Relaxed structures from a DFT study of Cl substituting for Si at the (101) twin boundary in MnP-type NiSi

They can include metastable forms and reference structures, such as a clean host or a free molecule. Learned potentials proposed many of the starting structures, and made any amorphous part.

A slab (ClNi112Si111), relaxed in r2SCAN with the first 40 atoms held:
224
Lattice="6.6893 7.5588 0 -6.6893 7.5588 0 0 0 38.27" pbc="T T F"
Ni -0.835 4.032 16.086
Ni -0.835 11.591 16.086
Ni 2.51 3.987 16.232
Si -2.513 5.596 16.167
Si 0.843 5.596 16.166
Si 4.176 5.596 16.167
Ni 2.51 11.546 16.232
Si 0.843 13.155 16.166
Ni -5.717 7.916 16.297
Ni -2.641 7.917 16.297
Ni 0.972 7.916 16.297
Ni 4.048 7.916 16.297
Ni -2.233 2.606 17.647
Ni 0.563 2.605 17.648
Ni -2.233 10.165 17.647
Ni 0.563 10.163 17.648
Si -0.835 8.24 17.679
Si 5.854 8.24 17.679
Si -4.179 8.942 17.774
Si 2.51 8.942 17.774
Si -4.178 5.164 18.203
Si 2.511 5.164 18.203
Si -0.835 4.461 18.295
Ni -2.232 6.383 18.331
Ni 0.562 6.382 18.329
Ni 4.457 6.383 18.331
Si -0.835 12.02 18.295
Ni 0.562 13.941 18.329
Ni -2.638 4.144 19.686
Ni 0.971 4.143 19.681
Ni -2.638 11.704 19.686
Ni 0.971 11.702 19.681
Si 0.845 1.825 19.814
Ni -4.18 7.777 19.752
Ni 2.509 7.777 19.752
Si -2.514 9.383 19.81
Si 0.845 9.383 19.814
Si 4.175 9.383 19.81
Ni -0.833 7.823 19.89
Ni 5.856 7.823 19.89
Ni -0.835 3.483 6.493
Ni 2.509 3.481 6.497
Si -4.18 5.721 6.549
Si 2.51 5.721 6.549
Ni -5.849 7.28 6.548
Ni -2.511 7.28 6.549
Ni 0.841 7.28 6.548
Ni 4.179 7.28 6.549
Ni -0.835 11.041 6.493
Ni 2.509 11.039 6.497
Si -0.835 5.726 6.551
Si -0.835 13.284 6.551
Si -0.835 1.274 7.085
Si -4.181 8.833 7.094
Si -0.836 8.832 7.086
Si 2.509 8.832 7.095
Si -2.506 3.148 7.88
Si 0.835 3.148 7.88
Si -2.506 10.707 7.88
Si 0.835 10.706 7.88
Si -2.506 6.268 8.539
Si 0.837 6.268 8.539
Si 4.184 6.268 8.539
Si 0.837 13.827 8.539
Ni -0.835 4.717 8.749
Ni 2.51 4.717 8.748
Ni -0.835 12.275 8.749
Ni 2.51 12.276 8.748
Ni 0.831 0.975 8.788
Ni -2.503 8.534 8.788
Ni 0.832 8.534 8.789
Ni 4.187 8.534 8.788
Ni -4.18 6.922 10.15
Ni 2.51 6.922 10.15
Ni -2.508 3.211 10.178
Ni 0.836 3.211 10.178
Ni -0.835 6.92 10.156
Ni 5.854 6.92 10.156
Ni -2.508 10.77 10.178
Ni 0.836 10.77 10.178
Si -0.837 1.619 10.32
Si -4.181 9.184 10.303
Si -0.837 9.178 10.32
Si 2.508 9.183 10.303
Si -0.834 4.714 10.988
Si 2.511 4.72 10.983
Si -0.834 12.273 10.988
Si 2.511 12.278 10.983
Si -5.854 6.638 11.705
Si -2.505 6.638 11.705
Si 0.836 6.638 11.704
Si 4.184 6.638 11.705
Si 0.837 2.176 12.283
Si -2.505 9.734 12.283
Si 0.837 9.735 12.283
Si 4.184 9.734 12.283
Ni -4.18 8.158 12.445
Ni 2.51 8.158 12.446
Ni -0.833 8.156 12.488
Ni 5.856 8.156 12.488
Ni -2.512 4.431 12.551
Ni 0.845 4.431 12.551
Ni -2.512 11.99 12.55
Ni 0.845 11.99 12.551
Ni -0.836 2.787 13.849
Ni -0.836 10.346 13.848
Ni -4.18 10.383 13.854
Ni 2.509 10.383 13.854
Ni -5.858 6.643 13.975
Ni -2.504 6.643 13.975
Ni 0.832 6.643 13.975
Ni 4.186 6.643 13.975
Si -0.836 5.077 14.112
Si -0.835 12.636 14.112
Si -4.18 5.074 14.173
Si 2.51 5.075 14.173
Si -4.18 8.181 14.674
Si 2.51 8.181 14.674
Si -0.835 8.146 14.798
Si 5.854 8.145 14.798
Si 0.834 2.522 15.406
Si -2.506 10.081 15.405
Si 0.835 10.081 15.405
Si 4.183 10.08 15.405
Si -2.505 6.311 20.571
Si 0.835 6.307 20.569
Si 4.185 6.309 20.572
Si 0.833 13.866 20.569
Si -0.834 4.373 21.175
Si -0.833 11.928 21.18
Si 2.508 4.404 21.304
Si 2.508 11.968 21.299
Si -4.18 8.864 21.812
Si 2.51 8.859 21.811
Si -0.835 1.302 21.869
Si -0.835 8.865 21.87
Ni -2.504 2.867 22.005
Ni 0.829 2.869 22.008
Ni -2.503 10.428 22.017
Ni 0.836 10.427 22.008
Ni -4.184 6.614 22.119
Ni -0.832 6.578 22.124
Ni 2.507 6.608 22.123
Ni -0.833 14.131 22.128
Ni -5.845 8.217 23.444
Ni -2.512 8.223 23.442
Ni 0.845 8.217 23.444
Ni 4.177 8.21 23.434
Ni -0.834 4.375 23.482
Ni 2.5 4.372 23.534
Ni -0.823 11.93 23.492
Ni 2.511 11.934 23.525
Si 4.184 5.941 23.668
Si -2.505 5.957 23.665
Si 0.832 5.963 23.688
Si 0.842 13.522 23.687
Si -2.505 2.852 24.268
Si 0.823 2.86 24.279
Si -2.506 10.425 24.291
Si 0.846 10.418 24.279
Si -4.186 8.506 25.019
Si -0.827 8.501 25.014
Si 2.51 8.494 25.015
Si 5.856 8.489 25.01
Si -4.177 5.411 25.631
Si -0.839 5.403 25.617
Si 2.491 5.407 25.646
Si -0.819 12.958 25.632
Ni -0.853 3.142 25.844
Ni 2.491 3.149 25.849
Ni -5.848 6.99 25.829
Ni -2.507 7.002 25.762
Ni 0.828 6.99 25.829
Ni 4.182 6.977 25.75
Ni -0.819 10.705 25.844
Ni 2.526 10.704 25.849
Ni -2.504 4.773 27.172
Ni 0.806 4.787 27.195
Ni -2.505 12.278 27.163
Ni 0.867 12.344 27.194
Ni -4.205 8.497 27.29
Ni -0.809 8.497 27.29
Ni 2.517 8.469 27.277
Ni 5.849 8.469 27.278
Si 0.794 2.498 27.429
Si 0.88 10.056 27.428
Si -2.507 10.054 27.462
Si 4.183 10.071 27.472
Si 4.183 6.901 27.972
Si -2.507 6.97 27.99
Si -5.844 6.987 28.178
Si 0.828 6.988 28.178
Si 2.502 5.006 28.747
Si -0.826 12.565 28.747
Si -4.161 5.094 28.78
Si -0.853 5.094 28.781
Si -0.935 1.937 29.448
Ni 0.762 3.526 29.428
Si 2.607 9.497 29.449
Si -4.215 9.584 29.382
Si -0.802 9.583 29.381
Ni 0.913 11.084 29.428
Ni -2.508 3.634 29.547
Ni 2.691 7.199 29.597
Ni 5.672 7.199 29.598
Ni -2.508 11.12 29.61
Ni -3.946 7.263 29.696
Ni -1.07 7.264 29.696
Si -2.507 5.748 30.87
Si 4.182 5.817 30.858
Ni -0.397 5.101 31.004
Ni 2.098 5.059 30.957
Si -5.906 7.034 31.032
Si 0.891 7.034 31.033
Ni -0.423 12.617 30.957
Ni 2.071 12.66 31.003
Si -2.506 9.079 31.177
Ni -4.715 8.913 31.454
Ni -0.298 8.914 31.453
Ni -0.509 1.348 31.566
Ni 2.185 8.906 31.568
Si 0.811 3.231 31.712
Si 0.866 10.79 31.712
Cl 4.182 9.142 32.585

A slab (ClNi112Si111), relaxed in r2SCAN with the first 40 atoms held:
224
Lattice="6.6893 7.5588 0 -6.6893 7.5588 0 0 0 38.27" pbc="T T F"
Ni -0.835 4.032 16.086
Ni -0.835 11.591 16.086
Ni 2.51 3.987 16.232
Si -2.513 5.596 16.167
Si 0.843 5.596 16.166
Si 4.176 5.596 16.167
Ni 2.51 11.546 16.232
Si 0.843 13.155 16.166
Ni -5.717 7.916 16.297
Ni -2.641 7.917 16.297
Ni 0.972 7.916 16.297
Ni 4.048 7.916 16.297
Ni -2.233 2.606 17.647
Ni 0.563 2.605 17.648
Ni -2.233 10.165 17.647
Ni 0.563 10.163 17.648
Si -0.835 8.24 17.679
Si 5.854 8.24 17.679
Si -4.179 8.942 17.774
Si 2.51 8.942 17.774
Si -4.178 5.164 18.203
Si 2.511 5.164 18.203
Si -0.835 4.461 18.295
Ni -2.232 6.383 18.331
Ni 0.562 6.382 18.329
Ni 4.457 6.383 18.331
Si -0.835 12.02 18.295
Ni 0.562 13.941 18.329
Ni -2.638 4.144 19.686
Ni 0.971 4.143 19.681
Ni -2.638 11.704 19.686
Ni 0.971 11.702 19.681
Si 0.845 1.825 19.814
Ni -4.18 7.777 19.752
Ni 2.509 7.777 19.752
Si -2.514 9.383 19.81
Si 0.845 9.383 19.814
Si 4.175 9.383 19.81
Ni -0.833 7.823 19.89
Ni 5.856 7.823 19.89
Cl 2.511 5.782 5.456
Ni -0.927 3.483 6.486
Ni 2.511 3.694 6.503
Si -4.179 5.654 6.489
Ni 0.892 7.187 6.548
Ni 4.128 7.186 6.549
Ni -0.746 11.044 6.485
Ni 2.508 11.007 6.492
Si -0.997 5.786 6.564
Ni -5.65 7.368 6.563
Ni -2.708 7.367 6.562
Si -0.671 13.347 6.564
Si -0.862 1.205 6.985
Si -0.808 8.764 6.985
Si 2.508 8.82 7.118
Si -4.178 9.052 7.12
Si -2.542 3.113 7.906
Si 0.795 3.247 7.866
Si 0.869 10.672 7.906
Si -2.466 10.805 7.868
Si -2.55 6.326 8.545
Si 0.881 13.886 8.546
Si 0.807 6.213 8.569
Si 4.211 6.213 8.57
Ni -0.924 4.724 8.747
Ni -0.746 12.284 8.746
Ni 0.797 1.053 8.756
Ni 2.508 4.709 8.804
Ni 0.803 8.479 8.761
Ni 4.213 8.478 8.76
Ni -2.466 8.611 8.757
Ni 2.509 12.279 8.761
Ni 2.508 6.893 10.139
Ni -2.543 3.198 10.188
Ni 0.794 3.216 10.175
Ni -0.85 6.919 10.152
Ni 5.868 6.919 10.152
Ni -4.179 6.957 10.153
Ni -2.467 10.775 10.175
Ni 0.87 10.757 10.188
Si -0.861 1.618 10.326
Si 2.508 9.142 10.281
Si -4.18 9.227 10.272
Si -0.812 9.177 10.328
Si -4.179 4.737 10.992
Si -0.86 4.716 10.99
Si 2.51 4.689 11.002
Si -0.808 12.276 10.989
Si -5.85 6.643 11.714
Si -2.509 6.643 11.715
Si 0.829 6.631 11.697
Si 4.189 6.631 11.696
Si 0.824 2.177 12.278
Si -2.493 9.736 12.278
Si 0.845 9.73 12.286
Si 4.176 9.729 12.286
Ni 2.51 8.138 12.442
Ni -4.18 8.177 12.435
Ni 0.829 4.43 12.549
Ni -0.831 8.152 12.492
Ni 5.853 8.152 12.492
Ni -2.497 11.988 12.548
Ni -2.521 4.434 12.561
Ni 0.853 11.994 12.561
Ni -4.18 10.385 13.846
Ni -0.841 2.786 13.85
Ni -0.83 10.345 13.85
Ni 2.509 10.381 13.856
Ni -5.857 6.646 13.981
Ni -2.504 6.646 13.981
Ni 0.831 6.641 13.972
Ni 4.185 6.64 13.972
Si -0.837 5.078 14.115
Si -0.834 12.637 14.115
Si -4.18 5.077 14.181
Si 2.509 5.074 14.168
Si -4.18 8.186 14.669
Si 2.51 8.178 14.671
Si -0.834 8.146 14.8
Si 5.853 8.146 14.799
Si 0.834 2.523 15.403
Si -2.506 10.082 15.403
Si 0.836 10.079 15.407
Si 4.182 10.079 15.407
Si -2.505 6.311 20.572
Si 0.833 6.307 20.57
Si 4.184 6.311 20.572
Si 0.834 13.866 20.57
Si -0.834 4.372 21.178
Si -0.833 11.931 21.178
Si 2.508 4.409 21.303
Si 2.508 11.967 21.302
Si -4.18 8.863 21.809
Si 2.509 8.863 21.81
Si -0.835 1.306 21.868
Si -0.835 8.865 21.867
Ni -2.504 2.869 22.01
Ni 0.832 2.871 22.005
Ni -2.504 10.428 22.01
Ni 0.832 10.43 22.004
Ni -4.183 6.613 22.124
Ni -0.834 6.577 22.128
Ni 2.506 6.613 22.123
Ni -0.834 14.136 22.128
Ni -5.845 8.219 23.444
Ni -2.512 8.217 23.439
Ni 0.844 8.219 23.444
Ni 4.177 8.217 23.439
Ni -0.828 4.377 23.49
Ni 2.505 4.378 23.531
Ni -0.828 11.936 23.49
Ni 2.505 11.937 23.531
Si -2.505 5.951 23.669
Si 0.837 5.966 23.692
Si 4.184 5.951 23.669
Si 0.837 13.525 23.692
Si -2.506 2.861 24.275
Si 0.835 2.862 24.274
Si -2.506 10.42 24.276
Si 0.835 10.42 24.274
Si -0.828 0.939 25.005
Si -4.185 8.504 25.011
Si -0.828 8.498 25.006
Si 2.504 8.504 25.011
Si -4.188 5.414 25.646
Si -0.829 5.406 25.632
Si 2.501 5.414 25.646
Si -0.829 12.965 25.632
Ni -0.837 3.151 25.838
Ni 2.509 3.155 25.844
Ni -5.855 6.989 25.839
Ni -2.508 6.995 25.758
Ni 0.834 6.989 25.839
Ni 4.182 6.995 25.758
Ni -0.837 10.71 25.838
Ni 2.509 10.714 25.844
Ni -2.505 4.741 27.178
Ni 4.184 4.741 27.177
Ni 0.837 4.795 27.214
Ni 0.837 12.354 27.214
Ni -4.193 8.474 27.277
Ni -0.82 8.474 27.277
Ni 2.496 8.473 27.277
Ni 5.869 8.473 27.276
Si 0.837 2.509 27.406
Si -2.507 10.057 27.444
Si 0.837 10.068 27.406
Si 4.182 10.057 27.443
Si -2.506 6.925 27.982
Si 4.183 6.924 27.981
Si -5.852 6.981 28.2
Si 0.837 6.981 28.2
Si -4.161 5.039 28.79
Si -0.853 5.039 28.791
Si 2.528 5.039 28.79
Si -0.852 12.597 28.791
Si -0.847 1.983 29.342
Si -4.171 9.541 29.349
Si -0.846 9.542 29.344
Si 2.519 9.541 29.347
Ni 0.837 3.505 29.449
Ni 0.838 11.064 29.449
Ni -2.509 3.544 29.618
Ni -2.509 11.103 29.618
Ni -3.93 7.232 29.694
Ni -1.085 7.233 29.694
Ni 2.76 7.232 29.693
Ni 5.604 7.233 29.694
Ni -0.412 5.071 30.996
Ni 2.09 5.072 30.994
Si -2.506 5.747 30.985
Si 4.183 5.747 30.986
Ni -0.413 12.63 30.995
Ni 2.089 12.631 30.995
Si -5.852 7.018 31.05
Si 0.838 7.018 31.05
Si -2.504 8.935 31.167
Si 4.185 8.93 31.166
Ni -0.339 1.404 31.417
Ni -4.668 8.955 31.428
Ni -0.339 8.961 31.42
Ni 2.021 8.957 31.426
Si 0.846 3.3 31.796
Si 0.842 10.859 31.796

A slab (ClNi112Si111), relaxed in r2SCAN with the first 40 atoms held:
224
Lattice="6.6893 7.5588 0 -6.6893 7.5588 0 0 0 38.27" pbc="T T F"
Ni -0.835 4.032 16.086
Ni -0.835 11.591 16.086
Ni 2.51 3.987 16.232
Si -2.513 5.596 16.167
Si 0.843 5.596 16.166
Si 4.176 5.596 16.167
Ni 2.51 11.546 16.232
Si 0.843 13.155 16.166
Ni -5.717 7.916 16.297
Ni -2.641 7.917 16.297
Ni 0.972 7.916 16.297
Ni 4.048 7.916 16.297
Ni -2.233 2.606 17.647
Ni 0.563 2.605 17.648
Ni -2.233 10.165 17.647
Ni 0.563 10.163 17.648
Si -0.835 8.24 17.679
Si 5.854 8.24 17.679
Si -4.179 8.942 17.774
Si 2.51 8.942 17.774
Si -4.178 5.164 18.203
Si 2.511 5.164 18.203
Si -0.835 4.461 18.295
Ni -2.232 6.383 18.331
Ni 0.562 6.382 18.329
Ni 4.457 6.383 18.331
Si -0.835 12.02 18.295
Ni 0.562 13.941 18.329
Ni -2.638 4.144 19.686
Ni 0.971 4.143 19.681
Ni -2.638 11.704 19.686
Ni 0.971 11.702 19.681
Si 0.845 1.825 19.814
Ni -4.18 7.777 19.752
Ni 2.509 7.777 19.752
Si -2.514 9.383 19.81
Si 0.845 9.383 19.814
Si 4.175 9.383 19.81
Ni -0.833 7.823 19.89
Ni 5.856 7.823 19.89
Ni -0.835 3.483 6.493
Ni 2.508 3.48 6.497
Si -4.18 5.721 6.549
Si 2.511 5.721 6.549
Ni -5.849 7.279 6.548
Ni -2.511 7.28 6.549
Ni 0.841 7.28 6.548
Ni 4.179 7.279 6.549
Ni -0.835 11.04 6.493
Ni 2.508 11.039 6.497
Si -0.835 5.725 6.551
Si -0.835 13.283 6.551
Si -0.836 1.274 7.085
Si -4.181 8.832 7.095
Si -0.836 8.832 7.086
Si 2.51 8.832 7.095
Si -2.506 3.148 7.88
Si 0.835 3.147 7.881
Si -2.506 10.706 7.88
Si 0.835 10.706 7.881
Si -2.506 6.268 8.539
Si 0.837 6.268 8.539
Si 4.184 6.268 8.539
Si 0.836 13.827 8.539
Ni -0.835 4.716 8.749
Ni 2.51 4.717 8.748
Ni -0.835 12.275 8.749
Ni 2.51 12.276 8.748
Ni 0.831 0.974 8.789
Ni -2.503 8.533 8.788
Ni 0.832 8.533 8.789
Ni 4.187 8.533 8.788
Ni -4.18 6.922 10.15
Ni 2.51 6.922 10.15
Ni -2.508 3.211 10.177
Ni 0.836 3.211 10.178
Ni -0.835 6.919 10.156
Ni 5.854 6.919 10.156
Ni -2.508 10.769 10.177
Ni 0.836 10.77 10.178
Si -0.837 1.619 10.32
Si -4.181 9.183 10.303
Si -0.837 9.178 10.32
Si 2.509 9.183 10.303
Si -0.834 4.713 10.988
Si 2.511 4.719 10.983
Si -0.834 12.272 10.988
Si 2.511 12.278 10.983
Si -5.854 6.637 11.705
Si -2.505 6.638 11.705
Si 0.836 6.638 11.704
Si 4.184 6.638 11.705
Si 0.837 2.176 12.283
Si -2.505 9.734 12.283
Si 0.837 9.735 12.283
Si 4.184 9.734 12.283
Ni -4.179 8.157 12.445
Ni 2.51 8.157 12.445
Ni -0.833 8.155 12.487
Ni 5.856 8.156 12.488
Ni -2.512 4.43 12.55
Ni 0.845 4.431 12.551
Ni -2.512 11.989 12.551
Ni 0.845 11.99 12.551
Ni -0.836 2.787 13.848
Ni -0.836 10.346 13.848
Ni -4.18 10.383 13.854
Ni 2.509 10.383 13.854
Ni -5.858 6.643 13.975
Ni -2.504 6.643 13.975
Ni 0.832 6.643 13.975
Ni 4.186 6.643 13.975
Si -0.836 5.077 14.112
Si -0.836 12.636 14.112
Si -4.18 5.074 14.173
Si 2.51 5.074 14.173
Si -4.18 8.181 14.673
Si 2.51 8.181 14.674
Si -0.835 8.145 14.798
Si 5.854 8.145 14.798
Si 0.834 2.522 15.405
Si -2.506 10.08 15.405
Si 0.834 10.081 15.405
Si 4.183 10.08 15.405
Si -2.505 6.311 20.572
Si 0.836 6.307 20.569
Si 4.184 6.311 20.571
Si 0.832 13.866 20.57
Si -0.832 4.372 21.176
Si -0.835 11.932 21.181
Si 2.51 4.409 21.304
Si 2.507 11.967 21.301
Si -4.18 8.861 21.811
Si 2.509 8.864 21.81
Si -0.833 1.307 21.868
Si -0.835 8.862 21.869
Ni -2.503 2.87 22.007
Ni 0.835 2.871 22.006
Ni -2.503 10.427 22.01
Ni 0.829 10.43 22.006
Ni -4.186 6.612 22.121
Ni -0.831 6.576 22.126
Ni 2.51 6.614 22.124
Ni -0.836 14.137 22.129
Ni -5.846 8.219 23.444
Ni -2.512 8.214 23.438
Ni 0.845 8.218 23.444
Ni 4.177 8.22 23.434
Ni -0.824 4.375 23.484
Ni 2.511 4.381 23.535
Ni -0.833 11.939 23.493
Ni 2.501 11.935 23.526
Si -2.505 5.945 23.659
Si 0.841 5.966 23.688
Si 4.185 5.959 23.68
Si 0.833 13.525 23.689
Si -2.506 2.862 24.273
Si 0.84 2.864 24.28
Si -2.505 10.416 24.274
Si 0.83 10.423 24.28
Si -0.83 0.94 25.009
Si -4.186 8.505 25.015
Si -0.827 8.499 25.011
Si 2.506 8.504 25.014
Si -4.192 5.411 25.635
Si -0.825 5.403 25.621
Si -0.844 12.966 25.642
Si 2.516 5.415 25.656
Ni -2.507 6.995 25.742
Ni -0.841 3.15 25.837
Ni 2.522 3.151 25.845
Ni -5.855 6.988 25.832
Ni 0.835 6.988 25.831
Ni 4.182 7.002 25.777
Ni -0.849 10.707 25.84
Ni 2.514 10.711 25.842
Ni -2.505 4.736 27.149
Ni 0.852 4.798 27.195
Ni -2.505 12.285 27.208
Ni 0.823 12.357 27.195
Ni -0.823 0.94 27.276
Ni -4.192 8.471 27.288
Ni -0.821 8.471 27.288
Ni 2.499 8.498 27.276
Si 0.845 2.505 27.387
Si 0.829 10.064 27.387
Si -2.507 10.043 27.482
Si 4.183 10.064 27.481
Si -2.506 6.914 27.96
Si 4.183 6.936 28.006
Si -5.833 6.981 28.177
Si 0.817 6.981 28.177
Si -4.153 5.023 28.752
Si -0.86 5.023 28.752
Si 2.536 5.077 28.81
Si -0.86 12.637 28.809
Si -0.819 2.001 29.407
Ni 0.858 3.539 29.383
Si -4.21 9.513 29.413
Si -0.805 9.514 29.412
Si 2.492 9.56 29.408
Ni 0.818 11.099 29.382
Ni -2.508 3.534 29.638
Ni 2.662 7.251 29.598
Ni 5.701 7.252 29.598
Ni -2.507 11.033 29.594
Ni -3.917 7.181 29.685
Ni -1.098 7.182 29.686
Ni -0.422 4.983 30.962
Ni 2.13 4.96 31.028
Si -2.507 5.693 30.983
Si -5.876 6.871 31.009
Si 0.861 6.871 31.009
Si 4.183 8.567 31.044
Ni -0.455 12.517 31.028
Ni 2.098 12.543 30.962
Si -2.506 8.795 31.109
Ni -0.371 1.209 31.474
Ni -4.676 8.77 31.484
Ni -0.336 8.773 31.482
Ni 2.048 8.767 31.476
Si 0.804 3.138 31.652
Si 0.876 10.697 31.651
Cl -2.507 12.155 31.943

A slab (ClNi112Si111), relaxed in r2SCAN with the first 40 atoms held:
224
Lattice="6.6893 7.5588 0 -6.6893 7.5588 0 0 0 38.27" pbc="T T F"
Ni -0.835 4.032 16.086
Ni -0.835 11.591 16.086
Ni 2.51 3.987 16.232
Si -2.513 5.596 16.167
Si 0.843 5.596 16.166
Si 4.176 5.596 16.167
Ni 2.51 11.546 16.232
Si 0.843 13.155 16.166
Ni -5.717 7.916 16.297
Ni -2.641 7.917 16.297
Ni 0.972 7.916 16.297
Ni 4.048 7.916 16.297
Ni -2.233 2.606 17.647
Ni 0.563 2.605 17.648
Ni -2.233 10.165 17.647
Ni 0.563 10.163 17.648
Si -0.835 8.24 17.679
Si 5.854 8.24 17.679
Si -4.179 8.942 17.774
Si 2.51 8.942 17.774
Si -4.178 5.164 18.203
Si 2.511 5.164 18.203
Si -0.835 4.461 18.295
Ni -2.232 6.383 18.331
Ni 0.562 6.382 18.329
Ni 4.457 6.383 18.331
Si -0.835 12.02 18.295
Ni 0.562 13.941 18.329
Ni -2.638 4.144 19.686
Ni 0.971 4.143 19.681
Ni -2.638 11.704 19.686
Ni 0.971 11.702 19.681
Si 0.845 1.825 19.814
Ni -4.18 7.777 19.752
Ni 2.509 7.777 19.752
Si -2.514 9.383 19.81
Si 0.845 9.383 19.814
Si 4.175 9.383 19.81
Ni -0.833 7.823 19.89
Ni 5.856 7.823 19.89
Cl -0.837 8.847 5.462
Ni -0.837 3.521 6.497
Ni 2.39 3.529 6.494
Ni -2.513 7.352 6.493
Ni 0.844 7.351 6.493
Ni -0.836 10.84 6.543
Ni 2.628 11.09 6.493
Si -4.165 5.802 6.563
Si -0.835 5.758 6.577
Si 2.493 5.801 6.563
Ni -5.978 7.198 6.557
Ni 4.306 7.196 6.556
Si -0.836 13.088 6.584
Si -0.838 1.305 7.03
Si -4.27 8.822 7.066
Si 2.599 8.824 7.063
Si -2.458 3.135 7.921
Si 0.785 3.136 7.92
Si -2.618 10.722 7.882
Si 0.947 10.721 7.882
Si -2.481 6.363 8.511
Si 0.81 6.362 8.511
Si 4.188 6.209 8.556
Si 0.83 13.769 8.556
Ni -4.104 4.746 8.743
Ni 2.433 4.745 8.743
Ni -0.834 12.164 8.739
Ni 0.8 0.939 8.783
Ni -0.836 4.753 8.761
Ni 4.215 8.497 8.783
Ni -2.616 8.597 8.816
Ni 0.948 8.597 8.816
Ni 5.853 6.882 10.149
Ni -0.835 6.973 10.13
Ni -2.466 3.214 10.201
Ni 0.792 3.214 10.2
Ni -4.202 6.909 10.155
Ni 2.531 6.908 10.156
Si -0.836 9.218 10.246
Ni -2.554 10.773 10.182
Ni 0.882 10.773 10.182
Si -0.838 1.583 10.342
Si -4.235 9.179 10.31
Si 2.562 9.179 10.311
Si -4.157 4.72 10.986
Si 2.487 4.719 10.986
Si -0.835 4.759 10.995
Si -0.835 12.238 10.988
Si 4.195 6.621 11.714
Si -2.509 6.657 11.698
Si 0.839 6.655 11.698
Si 0.824 14.18 11.713
Si 0.823 2.178 12.3
Si -2.511 9.726 12.268
Si 0.843 9.727 12.268
Si 4.197 9.737 12.3
Ni -4.192 8.156 12.445
Ni 2.522 8.156 12.446
Ni 5.855 8.142 12.506
Ni -0.833 8.168 12.47
Ni -2.521 11.978 12.55
Ni -2.503 4.442 12.556
Ni 0.833 4.442 12.557
Ni 0.852 11.979 12.55
Ni -0.836 10.341 13.84
Ni -0.836 2.791 13.859
Ni -4.181 10.382 13.853
Ni 2.509 10.382 13.854
Ni -5.863 6.64 13.981
Ni -2.508 6.648 13.972
Ni 0.835 6.648 13.973
Ni 4.19 6.639 13.98
Si -0.836 5.087 14.12
Si -0.836 12.628 14.107
Si -4.181 5.075 14.173
Si 2.509 5.075 14.173
Si -4.181 8.181 14.674
Si 2.511 8.181 14.674
Si -0.835 8.144 14.787
Si 5.854 8.147 14.808
Si 0.837 2.523 15.408
Si -2.504 10.08 15.403
Si 0.832 10.08 15.403
Si 4.181 10.081 15.407
Si -2.505 6.311 20.572
Si 0.834 6.307 20.57
Si 4.184 6.311 20.572
Si 0.834 13.866 20.57
Si -0.833 4.372 21.178
Si -0.834 11.931 21.178
Si 2.508 4.408 21.302
Si 2.508 11.967 21.302
Si -4.18 8.862 21.809
Si 2.51 8.862 21.81
Si -0.835 1.305 21.868
Si -0.835 8.864 21.868
Ni -2.504 2.869 22.01
Ni 0.832 2.87 22.004
Ni -2.504 10.428 22.01
Ni 0.832 10.429 22.004
Ni -4.183 6.612 22.123
Ni -0.834 6.576 22.128
Ni 2.507 6.612 22.123
Ni -0.834 14.135 22.128
Ni -5.846 8.217 23.443
Ni -2.513 8.215 23.438
Ni 0.844 8.217 23.443
Ni 4.177 8.215 23.438
Ni -0.828 4.376 23.489
Ni 2.505 4.377 23.531
Ni -0.828 11.935 23.489
Ni 2.505 11.935 23.531
Si -2.505 5.949 23.668
Si 4.184 5.949 23.668
Si 0.837 5.965 23.691
Si 0.837 13.524 23.692
Si -2.506 2.859 24.275
Si 0.835 2.86 24.274
Si -2.506 10.418 24.275
Si 0.834 10.419 24.274
Si -0.828 0.937 25.005
Si -4.186 8.502 25.01
Si -0.828 8.496 25.005
Si 2.504 8.502 25.01
Si -4.188 5.412 25.646
Si -0.829 5.404 25.632
Si 2.501 5.412 25.646
Si -0.829 12.963 25.632
Ni -0.837 3.149 25.838
Ni 2.509 3.153 25.844
Ni -5.855 6.987 25.838
Ni -2.508 6.993 25.758
Ni 0.834 6.987 25.838
Ni 4.182 6.993 25.758
Ni -0.837 10.708 25.838
Ni 2.509 10.712 25.843
Ni -2.505 4.739 27.177
Ni 4.184 4.739 27.177
Ni 0.837 4.792 27.214
Ni 0.837 12.351 27.213
Ni -4.193 8.471 27.277
Ni -0.821 8.471 27.276
Ni 2.496 8.471 27.276
Ni 5.869 8.471 27.275
Si 0.837 2.506 27.405
Si -2.508 10.055 27.444
Si 0.837 10.065 27.405
Si 4.182 10.055 27.443
Si -2.506 6.922 27.981
Si 4.183 6.922 27.981
Si -5.852 6.979 28.199
Si 0.837 6.979 28.199
Si -4.161 5.036 28.789
Si -0.852 5.036 28.79
Si 2.528 5.036 28.789
Si -0.852 12.595 28.79
Si -0.847 1.98 29.341
Si -4.171 9.538 29.348
Si -0.846 9.539 29.343
Si 2.519 9.538 29.347
Ni 0.837 3.503 29.448
Ni 0.838 11.062 29.448
Ni -2.509 3.541 29.617
Ni -2.508 11.1 29.617
Ni -3.93 7.229 29.693
Ni -1.085 7.23 29.693
Ni 2.76 7.229 29.692
Ni 5.604 7.23 29.693
Ni -0.413 5.068 30.995
Ni 2.09 5.069 30.993
Si -2.506 5.744 30.985
Si 4.183 5.745 30.985
Ni -0.413 12.627 30.995
Ni 2.089 12.628 30.994
Si -5.852 7.016 31.05
Si 0.837 7.016 31.05
Si -2.504 8.93 31.166
Si 4.185 8.927 31.166
Ni -0.339 1.402 31.417
Ni -4.668 8.953 31.427
Ni -0.34 8.959 31.418
Ni 2.021 8.954 31.425
Si 0.845 3.298 31.796
Si 0.843 10.857 31.795
